Relaxed structures from a DFT study of these cases:
- a 2-atom Ti cluster on bare RuO2(110)
- a single Ti adatom on bare RuO2(110)
- a 3-atom Ti cluster on bare RuO2(110)

They can include metastable forms and reference structures, such as a clean host or a free molecule. Learned potentials proposed many of the starting structures, and made any amorphous part.

A slab (O72Ru36Ti2, net moment 5.8 μB), relaxed in RPBE with the first 36 atoms held:
110
Lattice="11.253 0 0 -4.1649 10.4539 0 0 0 27.3" pbc="T T F"
O 0 0 2
O 8.684 1.742 2
O 6.114 3.484 2
O 3.544 5.227 2
O 0.975 6.969 2
O -1.595 8.711 2
O 2.367 0.725 3.229
Ru 4.342 0.871 3.229
Ru 9.968 0.871 3.229
O 6.316 1.017 3.229
O -0.202 2.467 3.229
Ru 1.772 2.613 3.229
Ru 7.399 2.613 3.229
O 3.747 2.759 3.229
O 8.481 4.21 3.229
Ru -0.797 4.356 3.229
Ru 4.829 4.356 3.229
O 1.177 4.502 3.229
O 5.912 5.952 3.229
Ru 2.259 6.098 3.229
Ru 7.886 6.098 3.229
O -1.393 6.244 3.229
O 3.342 7.694 3.229
Ru -0.31 7.84 3.229
Ru 5.316 7.84 3.229
O 7.291 7.986 3.229
O 0.772 9.437 3.229
Ru -2.88 9.582 3.229
Ru 2.747 9.582 3.229
O 4.721 9.728 3.229
O 0 0 4.457
O 8.684 1.742 4.457
O 6.114 3.484 4.457
O 3.544 5.227 4.457
O 0.975 6.969 4.457
O -1.595 8.711 4.457
O 1.779 2.613 5.148
O -0.795 4.364 5.147
O 7.884 6.103 5.145
O 5.317 7.846 5.147
O 4.345 0.865 5.151
O 2.746 9.584 5.151
O 1.972 0.144 6.442
O 6.714 1.6 6.444
Ru 3.059 1.738 6.403
O -0.599 1.89 6.435
O 4.143 3.344 6.44
Ru 0.496 3.495 6.398
O 8.089 3.628 6.447
O 1.583 5.094 6.443
Ru -2.084 5.23 6.402
Ru 3.555 5.228 6.432
O 5.521 5.37 6.42
Ru 6.602 6.973 6.388
O 2.946 7.109 6.444
O 7.687 8.573 6.446
Ru 4.031 8.712 6.408
O 5.118 10.317 6.446
Ru 1.465 10.452 6.404
Ru 0.003 0.005 6.451
Ru 8.683 1.747 6.457
Ru 6.112 3.49 6.479
O -1 6.832 6.462
Ru 0.976 6.973 6.485
Ru -1.597 8.717 6.478
O 0.373 8.856 6.452
O -0.786 4.343 7.628
O 4.354 0.866 7.67
O 1.766 2.618 7.655
O 7.847 6.09 7.665
O 5.308 7.833 7.668
O 2.75 9.563 7.683
O 0.012 0.014 8.418
O 8.672 1.75 8.431
O 6.109 3.495 8.446
O 3.607 5.234 8.409
O 0.938 6.999 8.455
O -1.609 8.758 8.502
O 1.146 4.504 9.528
Ru 4.396 0.844 9.58
Ru 9.933 0.804 9.62
Ru 1.825 2.583 9.582
Ru -0.928 4.428 9.585
Ru 2.383 6.08 9.606
Ru 7.767 6.195 9.573
Ru 5.359 7.816 9.576
Ru 2.759 9.56 9.594
O 2.443 0.746 9.746
O 3.753 2.703 9.709
O -1.52 6.285 9.675
O 4.702 9.671 9.717
O 6.364 0.984 9.761
O -0.221 2.482 9.781
Ru 7.381 2.645 9.772
Ru 4.793 4.321 9.806
O 8.423 4.309 9.822
O 3.389 7.693 9.796
Ru -0.358 7.841 9.775
O 0.81 9.402 9.813
Ru -2.853 9.653 9.812
O 7.273 8.09 9.851
O 5.828 5.954 9.972
O 6.048 3.456 10.926
O -1.584 8.752 10.925
O 0.821 6.698 11.132
O 0.081 0.304 11.231
O 8.845 1.886 11.16
Ti 0.823 4.874 11.364
Ti -0.621 1.973 11.666
O 0.285 3.416 12.469

A slab (O72Ru36Ti3, net moment 3.7 μB), relaxed in PBEsol with the first 36 atoms held:
111
Lattice="11.253 0 0 -4.1649 10.4539 0 0 0 27.3" pbc="T T F"
O 0 0 2
O 8.684 1.742 2
O 6.114 3.484 2
O 3.544 5.227 2
O 0.975 6.969 2
O -1.595 8.711 2
O 2.367 0.725 3.229
Ru 4.342 0.871 3.229
Ru 9.968 0.871 3.229
O 6.316 1.017 3.229
O -0.202 2.467 3.229
Ru 1.772 2.613 3.229
Ru 7.399 2.613 3.229
O 3.747 2.759 3.229
O 8.481 4.21 3.229
Ru -0.797 4.356 3.229
Ru 4.829 4.356 3.229
O 1.177 4.502 3.229
O 5.912 5.952 3.229
Ru 2.259 6.098 3.229
Ru 7.886 6.098 3.229
O -1.393 6.244 3.229
O 3.342 7.694 3.229
Ru -0.31 7.84 3.229
Ru 5.316 7.84 3.229
O 7.291 7.986 3.229
O 0.772 9.437 3.229
Ru -2.88 9.582 3.229
Ru 2.747 9.582 3.229
O 4.721 9.728 3.229
O 0 0 4.457
O 8.684 1.742 4.457
O 6.114 3.484 4.457
O 3.544 5.227 4.457
O 0.975 6.969 4.457
O -1.595 8.711 4.457
O 4.334 0.864 5.114
O 1.778 2.611 5.12
O -0.772 4.355 5.121
O 7.906 6.098 5.103
O 5.295 7.852 5.1
O 2.734 9.588 5.112
Ru 5.617 0 6.328
Ru 3.061 1.743 6.337
O 8.102 3.636 6.346
Ru -2.054 5.23 6.321
O 5.532 5.372 6.335
Ru 6.59 6.99 6.279
O 7.679 8.593 6.34
Ru 4.031 8.723 6.32
Ru -0.003 0.027 6.391
O 1.973 0.134 6.397
O 6.719 1.6 6.368
Ru 8.683 1.761 6.418
O -0.607 1.906 6.386
O 4.167 3.34 6.377
Ru 0.5 3.497 6.352
Ru 6.142 3.483 6.367
O 1.6 5.088 6.388
Ru 3.567 5.23 6.383
O -0.979 6.829 6.369
Ru 0.992 6.968 6.403
O 2.961 7.109 6.378
Ru -1.592 8.704 6.361
O 0.368 8.843 6.408
O 5.114 10.338 6.385
O 7.876 6.131 7.479
O 5.34 7.886 7.533
O 2.738 9.587 7.535
O 4.325 0.847 7.571
O 1.782 2.606 7.567
O -0.772 4.36 7.607
O -0.039 0.122 8.32
O 6.23 3.487 8.266
O 3.649 5.218 8.297
O 8.663 1.841 8.39
O 1.056 6.898 8.365
O -1.769 8.472 8.351
Ru 8.061 7.171 9.017
Ru 4.338 0.802 9.443
Ru 1.844 2.605 9.443
Ru 2.725 9.615 9.405
Ru 4.95 4.304 9.479
Ru -0.601 4.458 9.523
Ru 2.41 6.129 9.524
O 6.208 6.07 9.518
Ru 5.413 7.96 9.461
Ru -3.047 9.607 9.507
O 4.691 9.787 9.51
O 6.275 1.04 9.631
Ru 9.919 0.956 9.627
O -0.132 2.537 9.644
O 3.805 2.711 9.62
O 1.367 4.505 9.556
Ru -0.271 7.584 9.581
O 3.353 7.79 9.595
O 0.716 9.323 9.632
O 2.401 0.691 9.72
Ru 7.388 2.712 9.685
O 8.639 4.319 9.915
O 8.655 1.81 10.709
O -0.479 6.011 10.747
O 3.875 5.407 10.796
O -2.303 8.073 10.778
Ti 8.841 5.894 10.862
O 6.233 3.804 10.98
O 6.933 10.301 10.953
Ti 5.71 5.692 11.299
Ti 7.072 8.456 11.339
O 5.404 7.674 11.51
O 7.46 6.259 12.054

A slab (O72Ru36Ti3, net moment 6.9 μB), relaxed in r2SCAN+rVV10 with the first 36 atoms held:
111
Lattice="11.253 0 0 -4.1649 10.4539 0 0 0 27.3" pbc="T T F"
O 0 0 2
O 8.684 1.742 2
O 6.114 3.484 2
O 3.544 5.227 2
O 0.975 6.969 2
O -1.595 8.711 2
O 2.367 0.725 3.229
Ru 4.342 0.871 3.229
Ru 9.968 0.871 3.229
O 6.316 1.017 3.229
O -0.202 2.467 3.229
Ru 1.772 2.613 3.229
Ru 7.399 2.613 3.229
O 3.747 2.759 3.229
O 8.481 4.21 3.229
Ru -0.797 4.356 3.229
Ru 4.829 4.356 3.229
O 1.177 4.502 3.229
O 5.912 5.952 3.229
Ru 2.259 6.098 3.229
Ru 7.886 6.098 3.229
O -1.393 6.244 3.229
O 3.342 7.694 3.229
Ru -0.31 7.84 3.229
Ru 5.316 7.84 3.229
O 7.291 7.986 3.229
O 0.772 9.437 3.229
Ru -2.88 9.582 3.229
Ru 2.747 9.582 3.229
O 4.721 9.728 3.229
O 0 0 4.457
O 8.684 1.742 4.457
O 6.114 3.484 4.457
O 3.544 5.227 4.457
O 0.975 6.969 4.457
O -1.595 8.711 4.457
O 4.338 0.866 5.107
O 1.775 2.609 5.11
O -0.782 4.354 5.114
O 7.896 6.09 5.099
O 5.294 7.848 5.093
O 2.734 9.587 5.106
Ru 3.058 1.738 6.342
Ru -2.07 5.227 6.332
O 5.525 5.37 6.347
Ru 6.582 6.975 6.291
Ru 4.035 8.721 6.336
Ru 1.453 10.448 6.336
Ru -0.002 0.014 6.414
O 1.983 0.134 6.406
O 6.709 1.588 6.378
Ru 8.681 1.758 6.435
O -0.601 1.903 6.396
O 4.15 3.332 6.395
Ru 0.49 3.492 6.362
Ru 6.128 3.479 6.392
O 8.098 3.639 6.357
O 1.584 5.079 6.402
Ru 3.551 5.233 6.394
O -0.991 6.814 6.379
Ru 0.986 6.965 6.426
O 2.958 7.119 6.387
O 7.672 8.572 6.351
Ru -1.596 8.693 6.369
O 0.37 8.851 6.417
O 5.108 10.327 6.402
O 7.848 6.108 7.518
O 4.333 0.851 7.603
O 1.774 2.593 7.593
O -0.777 4.347 7.629
O 5.344 7.884 7.561
O 2.736 9.585 7.568
O -0.004 0.098 8.343
O 6.23 3.495 8.299
O 3.654 5.25 8.316
O 8.674 1.866 8.414
O 1.038 6.924 8.395
O -1.755 8.471 8.364
Ru 8.083 7.136 9.066
Ru 1.873 2.606 9.447
Ru 2.723 9.642 9.428
Ru 4.364 0.816 9.462
Ru 4.957 4.352 9.499
Ru -0.592 4.463 9.525
Ru 5.4 7.978 9.482
Ru -2.998 9.608 9.531
O 4.699 9.816 9.528
Ru 9.932 0.977 9.65
O 1.379 4.499 9.559
Ru 2.419 6.132 9.562
O 6.209 6.094 9.574
Ru -0.316 7.62 9.619
O 3.357 7.808 9.63
O 6.309 1.068 9.728
O -0.121 2.535 9.66
O 3.832 2.744 9.677
Ru 7.447 2.737 9.741
O 0.7 9.338 9.728
O 2.423 0.691 9.832
O 8.668 4.353 9.975
O 8.66 1.823 10.829
O -0.466 6.014 10.796
O 3.886 5.415 10.871
O -2.299 8.059 10.864
O 6.247 3.81 10.996
Ti 8.851 5.925 10.961
O 6.953 10.317 10.998
Ti 5.714 5.673 11.357
Ti 7.079 8.512 11.37
O 5.434 7.68 11.531
O 7.467 6.205 12.136

A slab (O72Ru36Ti3, net moment 4.1 μB), relaxed in RPBE with the first 36 atoms held:
111
Lattice="11.253 0 0 -4.1649 10.4539 0 0 0 27.3" pbc="T T F"
O 0 0 2
O 8.684 1.742 2
O 6.114 3.484 2
O 3.544 5.227 2
O 0.975 6.969 2
O -1.595 8.711 2
O 2.367 0.725 3.229
Ru 4.342 0.871 3.229
Ru 9.968 0.871 3.229
O 6.316 1.017 3.229
O -0.202 2.467 3.229
Ru 1.772 2.613 3.229
Ru 7.399 2.613 3.229
O 3.747 2.759 3.229
O 8.481 4.21 3.229
Ru -0.797 4.356 3.229
Ru 4.829 4.356 3.229
O 1.177 4.502 3.229
O 5.912 5.952 3.229
Ru 2.259 6.098 3.229
Ru 7.886 6.098 3.229
O -1.393 6.244 3.229
O 3.342 7.694 3.229
Ru -0.31 7.84 3.229
Ru 5.316 7.84 3.229
O 7.291 7.986 3.229
O 0.772 9.437 3.229
Ru -2.88 9.582 3.229
Ru 2.747 9.582 3.229
O 4.721 9.728 3.229
O 0 0 4.457
O 8.684 1.742 4.457
O 6.114 3.484 4.457
O 3.544 5.227 4.457
O 0.975 6.969 4.457
O -1.595 8.711 4.457
O 7.897 6.1 5.146
O 5.295 7.851 5.145
O 4.328 0.85 5.155
O 1.771 2.603 5.163
O -0.778 4.355 5.163
O 2.735 9.571 5.157
O 6.707 1.583 6.419
Ru 3.053 1.729 6.419
O 4.157 3.325 6.432
Ru 0.488 3.492 6.437
Ru 6.136 3.475 6.405
O 8.099 3.642 6.4
Ru -2.058 5.231 6.405
O 5.535 5.37 6.392
O -0.98 6.817 6.426
Ru 6.588 6.985 6.367
O 7.669 8.583 6.403
Ru -1.603 8.688 6.425
Ru 4.036 8.714 6.422
Ru 1.447 10.436 6.407
Ru 11.245 0.017 6.46
O 1.969 0.123 6.474
Ru 8.671 1.761 6.481
O -0.614 1.901 6.463
O 1.599 5.074 6.454
Ru 3.569 5.218 6.454
Ru 0.991 6.958 6.461
O 2.968 7.102 6.456
O 0.362 8.833 6.482
O 5.103 10.335 6.463
O 7.874 6.157 7.62
O 4.316 0.82 7.698
O 1.771 2.593 7.693
O -0.793 4.358 7.729
O 5.35 7.875 7.687
O 2.728 9.571 7.673
O 6.207 3.496 8.339
O 11.202 0.105 8.445
O 3.671 5.205 8.416
O 8.625 1.882 8.492
O 1.062 6.878 8.481
O -1.794 8.416 8.516
Ru 8.074 7.092 9.257
Ru 4.338 0.74 9.596
Ru 1.822 2.585 9.594
Ru 2.702 9.611 9.575
Ru 4.978 4.245 9.663
Ru -0.648 4.523 9.697
O 1.341 4.492 9.718
Ru 2.414 6.104 9.682
Ru 5.445 7.95 9.669
Ru -3.085 9.571 9.656
O 4.684 9.797 9.682
O 6.26 1.048 9.827
Ru 9.867 1.013 9.76
O -0.165 2.553 9.801
O 3.788 2.662 9.777
O 6.243 6.034 9.802
Ru -0.261 7.476 9.78
O 3.363 7.769 9.804
O 2.387 0.629 9.911
Ru 7.316 2.768 9.853
O 0.704 9.239 9.912
O 8.595 4.396 10.11
O 8.604 1.865 10.894
O 3.879 5.319 11.048
O -0.46 5.971 11.093
O -2.459 7.991 11.228
O 6.924 10.438 11.154
O 6.123 3.683 11.262
Ti 8.827 5.875 11.26
Ti 5.717 5.628 11.591
Ti 7.029 8.666 11.627
O 5.481 7.654 11.792
O 7.459 5.845 12.48
